Relaxed surfaces of Y3Rh (Pnma)

Miller indices refer to the conventional cell with roughly a = 7.2 Å, b = 9.5 Å, c = 6.4 Å. A slab's termination, or an adsorbate's site, needn't be the most stable one. Unless it was free, the lattice is the bulk crystal's, which may come from another functional.

A (111) slab (12 Rh and 36 Y atoms, net moment 6.2 μB), relaxed in r2SCAN:
48
Lattice="9.566 0 0 4.2225 10.7116 0 0 0 27.4976" pbc="T T F"
Y 10.593 4.074 7.784
Y 7.234 7.538 7.846
Y 1.226 0.387 8.067
Y 7.799 2.107 8.605
Rh 8.26 5.37 8.933
Y 9.12 10.485 9.202
Rh 2.871 5.328 9.383
Y 10.477 7.153 9.388
Y 5.636 4.756 9.715
Y 4.23 8.124 9.802
Rh 6.607 9.587 9.856
Rh 11.761 10.338 9.95
Y 2.998 2.562 10.347
Y 9.367 4.21 11.082
Y 7.613 7.36 11.291
Y 9.661 0.602 11.365
Y 6.337 1.676 11.796
Y 3.016 5.682 12.069
Y 10.924 8.945 12.344
Y 7.594 10.587 12.671
Rh 4.088 3.128 12.882
Rh 8.418 2.722 13.358
Y 6.393 4.772 13.403
Y 4.952 8.249 13.497
Y 1.513 2.642 14.001
Y 9.637 6.119 14.094
Rh 7.613 8.17 14.139
Rh 11.943 7.763 14.616
Y 8.436 0.304 14.826
Y 5.107 1.946 15.153
Y 3.448 5.21 15.429
Y 9.693 9.216 15.702
Y 6.369 10.289 16.132
Y 8.417 3.531 16.206
Y 6.663 6.681 16.416
Y 3.466 8.33 17.15
Rh 4.269 0.554 17.547
Rh 9.423 1.304 17.642
Y 2.234 2.767 17.695
Y 10.395 6.135 17.783
Y 5.554 3.738 18.11
Rh 3.594 5.563 18.115
Y 6.911 0.406 18.296
Rh 7.77 5.521 18.564
Y 8.231 8.784 18.893
Y 5.238 10.504 19.431
Y 8.797 3.353 19.652
Y 5.437 6.817 19.714

A (102) slab (16 Rh and 48 Y atoms, net moment 10.4 μB), relaxed in r2SCAN:
64
Lattice="9.6008 0 0 0 15.6478 0 0 0 26.9548" pbc="T T F"
Rh 2.4 11.564 8.44
Y 2.4 6.443 8.49
Y 0.545 13.463 8.566
Y 4.255 13.463 8.566
Y 2.4 2.618 8.699
Rh 2.4 15.562 8.905
Y 0.649 9.608 9.098
Y 4.152 9.608 9.098
Y 5.38 4.551 9.177
Y 9.021 4.551 9.177
Y 5.412 0.864 9.691
Y 8.989 0.864 9.691
Y 7.201 7.754 9.938
Y 7.201 11.644 9.923
Rh 7.201 14.335 9.852
Rh 2.4 4.751 10.443
Rh 7.201 2.953 10.548
Rh 2.4 9.086 11.246
Y 2.4 11.865 11.286
Y 2.4 0.037 11.511
Y 0.65 6.828 11.516
Y 4.15 6.828 11.516
Y 5.417 13.768 12.006
Y 8.985 13.768 12.006
Y 0.623 3.173 12.128
Y 4.177 3.173 12.128
Y 5.406 9.983 12.44
Y 8.995 9.983 12.44
Y 7.201 5.035 12.456
Rh 7.201 7.79 12.678
Y 7.201 1.24 12.774
Rh 7.201 12.056 13.324
Rh 2.4 13.917 13.631
Y 2.4 9.085 14.181
Rh 2.4 2.536 14.277
Y 0.606 0.342 14.515
Y 4.195 0.342 14.515
Y 2.4 5.29 14.499
Y 5.424 7.152 14.827
Y 8.977 7.152 14.827
Y 0.616 12.205 14.949
Y 4.184 12.205 14.949
Y 5.451 3.498 15.439
Y 8.951 3.498 15.439
Y 7.201 10.289 15.443
Rh 7.201 1.24 15.709
Y 7.201 14.108 15.669
Rh 2.4 7.373 16.406
Rh 7.201 5.574 16.512
Y 2.4 2.571 17.017
Y 2.4 14.329 17.032
Rh 2.4 11.639 17.103
Y 0.612 9.462 17.264
Y 4.189 9.462 17.264
Y 0.579 5.774 17.778
Y 4.221 5.774 17.778
Y 5.449 0.717 17.857
Y 8.952 0.717 17.857
Rh 7.201 10.412 18.05
Y 7.201 7.707 18.256
Y 5.345 12.511 18.389
Y 9.056 12.511 18.389
Y 7.201 3.882 18.465
Rh 7.201 14.409 18.515

A (112) slab (16 Rh and 48 Y atoms, net moment 8 μB), relaxed in r2SCAN with the first 26 atoms held:
64
Lattice="11.9704 0 0 -3.4302 13.1117 0 0 0 26.1794" pbc="T T F"
Y 1.9 6.938 11.389
Y 7.935 0.259 11.457
Y -1.758 7.178 11.504
Rh -0.299 9.498 11.649
Y 11.593 0.23 11.722
Y 8.077 3.997 11.678
Rh 4.569 7.84 11.751
Y -0.235 3.967 11.943
Y 6.028 10.16 11.896
Y 2.37 10.4 12.011
Rh 5.266 0.088 12.414
Y 4.746 5.084 12.416
Y 2.611 2.113 12.97
Y -2.611 10.209 13.209
Y 7.224 7.238 13.763
Rh 6.705 12.235 13.766
Y 9.601 1.922 14.168
Y 0.235 8.355 14.236
Y 5.942 2.163 14.284
Rh 7.401 4.482 14.429
Rh 0.299 2.825 14.53
Y 3.893 8.326 14.501
Y 0.377 12.093 14.457
Y 1.758 5.144 14.675
Y 4.035 12.064 14.722
Y 10.07 5.385 14.791
Y 8.99 7.363 7.786
Y 7.249 3.973 8.236
Y 6.076 11.955 8.477
Y 0.123 5.379 8.796
Rh 6.771 9.262 8.764
Y 2.441 12.338 8.815
Y 3.902 5.308 9.014
Rh 11.911 0.016 9.135
Rh 7.566 1.357 9.068
Y 0.348 9.082 9.075
Y 1.821 1.983 9.164
Y 4.062 9.01 9.174
Y 10.122 2.271 9.26
Rh 9.365 5.274 9.496
Y 8.979 10.305 9.719
Y 6.842 7.046 10.284
Y 5.126 2.184 10.484
Rh 2.278 4.189 10.697
Y -0.439 12.28 10.996
Y 0.439 0.043 15.184
Rh 9.692 8.133 15.482
Y 6.845 10.139 15.696
Y 5.129 5.277 15.895
Y 2.992 2.018 16.46
Rh 2.606 7.049 16.683
Y 1.849 10.051 16.919
Y 7.909 3.312 17.006
Y -1.821 10.34 17.016
Rh 0.06 12.307 17.044
Y -0.348 3.241 17.105
Rh 4.405 10.965 17.111
Y 8.068 7.014 17.165
Rh 5.2 3.061 17.416
Y -0.123 6.944 17.383
Y 6.099 13.097 17.364
Y 5.895 0.368 17.702
Y 4.722 8.35 17.943
Y 2.98 4.959 18.393

A (041) slab (20 Rh and 60 Y atoms, net moment 15.3 μB), relaxed in r2SCAN with the first 32 atoms held:
80
Lattice="7.1495 0 0 0 27.1746 0 0 0 26.8163" pbc="T T F"
Rh 6.297 18.77 11.289
Y 4.808 23.743 11.307
Y 5.916 27.159 11.356
Y 3.295 4.681 11.478
Y 6.87 3.38 11.97
Y 2.341 8.077 12.093
Y 1.234 11.492 12.141
Rh 2.722 16.466 12.159
Rh 4.428 2.21 12.412
Y 5.916 7.183 12.43
Y 4.808 10.598 12.478
Y 0.28 15.295 12.601
Y 3.855 13.995 13.092
Y 1.234 18.691 13.215
Y 2.341 22.106 13.264
Rh 0.853 27.08 13.282
Rh 6.297 12.824 13.534
Y 4.808 17.798 13.553
Y 5.916 21.213 13.601
Y 3.295 25.91 13.724
Y 6.87 24.609 14.215
Y 2.341 2.131 14.338
Y 1.234 5.546 14.386
Rh 2.722 10.52 14.405
Y 5.916 1.238 14.675
Y 4.808 4.653 14.724
Rh 4.428 23.439 14.657
Y 0.28 9.35 14.847
Y 3.855 8.049 15.338
Y 1.234 12.746 15.461
Y 2.341 16.161 15.509
Rh 0.853 21.135 15.527
Y 1.17 23.432 7.783
Y 4.806 22.554 8.109
Y 0.302 27.092 8.101
Rh 2.668 1.179 8.259
Y 3.824 25.883 8.593
Y 1.237 3.464 8.723
Y 2.389 6.89 8.844
Y 4.829 2.527 9.122
Y 5.899 6.037 9.1
Rh 6.313 24.786 9.134
Y 3.284 10.553 9.224
Rh 0.928 11.804 9.385
Y 6.884 9.371 9.725
Y 2.356 14.06 9.846
Rh 2.733 22.518 9.876
Y 1.192 17.463 9.98
Y 5.908 13.139 10.246
Rh 4.419 8.258 10.278
Y 4.752 16.618 10.26
Y 0.271 21.185 10.329
Rh 0.862 5.723 10.756
Y 3.864 20.037 10.792
Y 2.336 0.894 10.998
Y 1.266 24.639 11.016
Y 4.814 11.836 15.818
Y 5.884 15.265 15.8
Y 3.285 19.867 16.024
Rh 6.288 7.007 16.06
Rh 2.731 4.471 16.538
Y 6.878 18.719 16.487
Y 2.397 23.286 16.557
Y 1.242 26.765 16.57
Y 5.957 22.441 16.836
Rh 4.417 17.387 16.941
Y 4.794 25.844 16.97
Y 0.266 3.359 17.092
Rh 6.222 0.925 17.432
Y 3.865 2.177 17.593
Y 1.251 6.692 17.716
Y 2.321 10.203 17.694
Rh 0.837 15.118 17.682
Y 4.76 5.839 17.972
Y 5.912 9.265 18.094
Y 3.325 14.022 18.223
Rh 4.481 11.55 18.558
Y 6.847 12.812 18.716
Y 2.344 17.35 18.707
Y 5.98 16.473 19.033

A (141) slab (20 Rh and 60 Y atoms, net moment 12 μB), relaxed in r2SCAN:
80
Lattice="9.566 0 0 -2.2418 21.2881 0 0 0 26.3825" pbc="T T F"
Y 0.699 18.966 7.801
Y 4.072 17.298 8.424
Rh 3.047 0.322 8.582
Rh 8.072 0.892 8.608
Y 8.268 7.021 8.624
Y 3.41 20.886 8.619
Y 7.112 3.304 8.745
Y 0.522 10.051 8.791
Y 2.155 5.292 9.096
Y 6.988 19.773 9.247
Y 3.905 8.714 9.325
Y 0.928 1.85 9.421
Y 3.32 12.487 9.503
Y 6.222 14.632 9.709
Rh 1.225 7.759 9.884
Rh 1.924 18.01 9.97
Y 6.691 11.033 10.082
Rh 6.467 8.282 10.243
Rh 6.069 17.354 10.333
Y 4.236 2.306 10.498
Y -0.006 13.074 10.469
Y -0.707 16.936 10.581
Y 5.494 5.769 10.829
Y 0.706 20.37 10.928
Y 2.883 15.634 11.226
Y 7.583 0.95 11.341
Rh 2.145 3.876 11.446
Y -0.491 4.703 11.362
Y 4.078 18.916 11.594
Rh 6.549 3.475 11.695
Y -0.82 8.378 11.71
Y 2.059 10.34 11.953
Rh 7.326 13.629 11.993
Rh 2.086 13.166 12.17
Y 2.36 6.774 12.283
Y 4.764 12.673 12.699
Y 5.316 8.977 12.758
Y 7.364 19.529 12.84
Y 6.194 16.2 12.875
Y 1.287 1.587 13.002
Y 8.279 11.403 13.381
Y -0.04 14.748 13.543
Y 1.13 18.078 13.508
Y 4.25 4.013 13.625
Y 4.802 0.317 13.684
Y 7.206 6.216 14.099
Rh 5.238 21.112 14.212
Y 7.507 2.65 14.43
Rh -0.002 20.648 14.39
Y 0.82 4.612 14.673
Rh 3.017 9.514 14.688
Y 3.246 15.362 14.789
Rh 7.421 9.113 14.937
Y 0.491 8.287 15.021
Y 1.983 12.039 15.041
Y 4.441 18.644 15.157
Y 6.618 13.907 15.454
Y 4.072 7.221 15.554
Y -1.535 17.342 15.801
Y 5.33 10.684 15.884
Y 7.33 21.203 15.914
Rh 1.255 16.924 16.05
Rh 3.099 4.708 16.139
Y 2.875 1.957 16.301
Rh 5.4 16.268 16.413
Rh 8.341 5.231 16.499
Y 1.102 19.646 16.674
Y 6.246 0.503 16.879
Y -0.928 11.139 16.962
Y 5.661 4.276 17.058
Y 0.336 14.505 17.136
Y 7.411 7.697 17.287
Y 9.044 2.939 17.592
Y 2.454 9.686 17.638
Y 1.298 5.969 17.758
Rh 1.494 12.098 17.774
Rh 6.519 12.668 17.801
Y 3.914 13.392 17.764
Y 3.252 16.98 17.959
Y 6.626 15.312 18.581

A (230) slab (20 Rh and 60 Y atoms, net moment 16.1 μB), relaxed in r2SCAN:
80
Lattice="6.3555 0 0 0 28.7879 0 0 0 26.4031" pbc="T T F"
Y 5.56 0.442 7.776
Y 3.973 14.836 7.776
Y 1.703 3.369 8.069
Y 1.475 17.763 8.069
Y 0.953 12.858 8.356
Y 2.225 27.252 8.356
Y 4.135 11.055 8.526
Y 5.399 25.449 8.526
Rh 3.061 0.957 8.72
Rh 0.117 15.351 8.72
Y 5.398 6.131 8.797
Rh 3.524 8.174 8.781
Y 4.136 20.525 8.797
Rh 6.009 22.568 8.781
Y 0.975 9.281 9.223
Y 2.203 23.675 9.223
Y 4.412 2.968 10.109
Y 5.121 17.362 10.109
Rh 0.554 4.043 10.425
Y 2.245 6.205 10.36
Rh 2.624 18.437 10.425
Y 0.933 20.598 10.36
Rh 6.007 11.258 10.535
Rh 3.526 25.652 10.535
Y 1.24 1.167 10.744
Y 1.937 15.561 10.744
Y 5.093 13.871 10.908
Y 4.441 28.264 10.908
Y 4.332 8.85 11.201
Y 5.202 23.244 11.201
Y 2.191 11.923 11.596
Y 0.987 26.317 11.596
Y 5.575 5.612 12.375
Y 3.958 20.006 12.375
Y 2.232 3.826 12.937
Y 1.127 8.723 12.939
Y 0.946 18.22 12.937
Y 2.051 23.117 12.939
Rh 2.961 6.529 13.099
Rh 0.217 20.923 13.099
Rh 3.394 13.701 13.304
Rh 6.139 28.095 13.304
Y 5.41 2.01 13.466
Y 5.229 11.507 13.464
Y 4.123 16.404 13.466
Y 4.304 25.901 13.464
Y 2.398 0.224 14.028
Y 0.78 14.618 14.028
Y 4.164 8.307 14.807
Y 5.369 22.701 14.807
Y 2.024 11.38 15.202
Y 1.154 25.773 15.202
Y 1.263 6.359 15.495
Y 1.915 20.753 15.495
Y 4.418 4.669 15.659
Y 5.115 19.063 15.659
Rh 0.348 8.972 15.868
Rh 2.829 23.366 15.868
Rh 3.732 1.793 15.978
Y 4.111 14.025 16.043
Rh 5.802 16.187 15.978
Y 5.423 28.419 16.043
Y 1.234 2.868 16.294
Y 1.943 17.262 16.294
Y 5.381 10.949 17.18
Y 4.152 25.343 17.18
Rh 2.831 12.056 17.622
Y 0.958 14.099 17.606
Rh 0.346 26.45 17.622
Y 2.22 28.493 17.606
Rh 6.239 4.879 17.683
Rh 3.295 19.273 17.683
Y 2.221 9.175 17.877
Y 0.957 23.569 17.877
Y 5.403 7.372 18.047
Y 4.131 21.766 18.047
Y 4.881 2.467 18.334
Y 4.652 16.861 18.334
Y 2.382 5.394 18.627
Y 0.796 19.788 18.627

A (101) slab (12 Rh and 36 Y atoms, net moment 4.5 μB), relaxed in r2SCAN:
48
Lattice="9.6008 0 0 0 9.566 0 0 0 28.5862" pbc="T T F"
Y 7.201 0.223 7.836
Y 5.379 6.594 7.994
Y 9.022 6.594 7.994
Y 2.4 4.61 8.289
Rh 2.4 2.056 9.001
Rh 2.4 7.135 9.15
Y 5.393 3.191 9.494
Y 9.008 3.191 9.494
Y 0.685 9.416 9.567
Y 4.116 9.416 9.567
Rh 7.201 5.493 9.759
Rh 7.201 1.223 10.302
Y 7.201 8.068 10.939
Y 0.659 6.138 11.186
Y 4.141 6.138 11.186
Y 2.4 2.867 11.505
Y 7.201 4.455 12.346
Y 5.421 1.195 12.624
Y 8.98 1.195 12.624
Y 2.4 8.829 12.818
Rh 2.4 6.181 13.517
Rh 2.4 1.854 14.049
Y 0.631 4.113 14.322
Y 4.169 4.113 14.322
Y 5.432 7.433 14.264
Y 8.97 7.433 14.264
Rh 7.201 0.126 14.537
Rh 7.201 5.366 15.069
Y 7.201 2.717 15.768
Y 0.621 0.786 15.962
Y 4.179 0.786 15.962
Y 2.4 7.091 16.24
Y 7.201 8.679 17.081
Y 5.46 5.409 17.4
Y 8.941 5.409 17.4
Y 2.4 3.478 17.647
Rh 2.4 0.758 18.284
Rh 2.4 6.054 18.827
Y 5.485 2.13 19.02
Y 8.916 2.13 19.02
Y 0.593 8.356 19.093
Y 4.208 8.356 19.093
Rh 7.201 4.411 19.436
Rh 7.201 9.491 19.585
Y 7.201 6.937 20.297
Y 0.579 4.953 20.592
Y 4.222 4.953 20.592
Y 2.4 1.758 20.75

A (211) slab (16 Rh and 48 Y atoms, net moment 7.5 μB), relaxed in r2SCAN:
64
Lattice="11.5138 0 0 4.4975 12.785 0 0 0 27.6589" pbc="T T F"
Y 6.243 2.358 7.809
Rh 2.453 5.865 8.421
Y 5.386 5.698 8.755
Y 12.108 8.535 8.969
Y 8.45 10.862 9.041
Y 1.03 0.015 9.333
Y 11.56 4.99 9.267
Rh 4.66 0.953 9.373
Y 9.436 2.071 9.423
Y 2.996 3.239 9.42
Rh 7.727 4.301 9.379
Y 8.619 7.177 9.7
Y 5.154 9.257 9.998
Y 11.454 12.291 10.144
Rh 10.269 9.707 10.674
Y 2.763 6.539 10.889
Rh 14.8 12.712 10.874
Y 6.133 2.899 11.152
Y 3.748 0.303 11.828
Y 13.733 10.064 11.765
Y 11.884 2.248 11.935
Y 9.108 4.564 12.021
Rh 12.091 5.035 11.983
Y 5.962 6.312 12.204
Y 11.038 7.615 12.305
Y 7.83 9.34 12.342
Rh 4.676 8.838 12.627
Y 5.12 11.659 12.789
Y 8.745 0.875 12.983
Y 3.267 3.868 13.119
Y 10.758 10.96 13.415
Rh 6.834 4.183 13.74
Rh 2.161 1.397 13.919
Y 2.734 7.405 14.244
Y 5.728 1.712 14.54
Y 11.764 4.704 14.676
Y 8.372 6.706 14.87
Rh 8.817 9.527 15.032
Y 5.662 9.025 15.317
Y 13.968 10.749 15.354
Y 7.53 12.052 15.455
Y 11.401 1.016 15.637
Rh 8.417 0.545 15.676
Y 8.625 3.331 15.724
Y 5.247 5.277 15.831
Y 11.273 8.301 15.893
Y 2.861 2.681 16.507
Rh 10.206 5.653 16.784
Y 10.729 11.826 16.77
Rh 3.223 8.658 16.985
Y 13.552 6.073 17.514
Y 8.339 9.107 17.661
Y 4.873 11.188 17.959
Y 5.999 2.34 18.239
Y 11.073 3.509 18.236
Rh 1.268 1.279 18.28
Rh 4.335 4.626 18.285
Y 7.965 5.564 18.326
Y 8.949 0.59 18.392
Y 5.043 7.503 18.618
Y 12.898 9.83 18.69
Y 8.106 12.667 18.903
Rh 11.039 12.5 19.238
Y 2.752 3.222 19.85
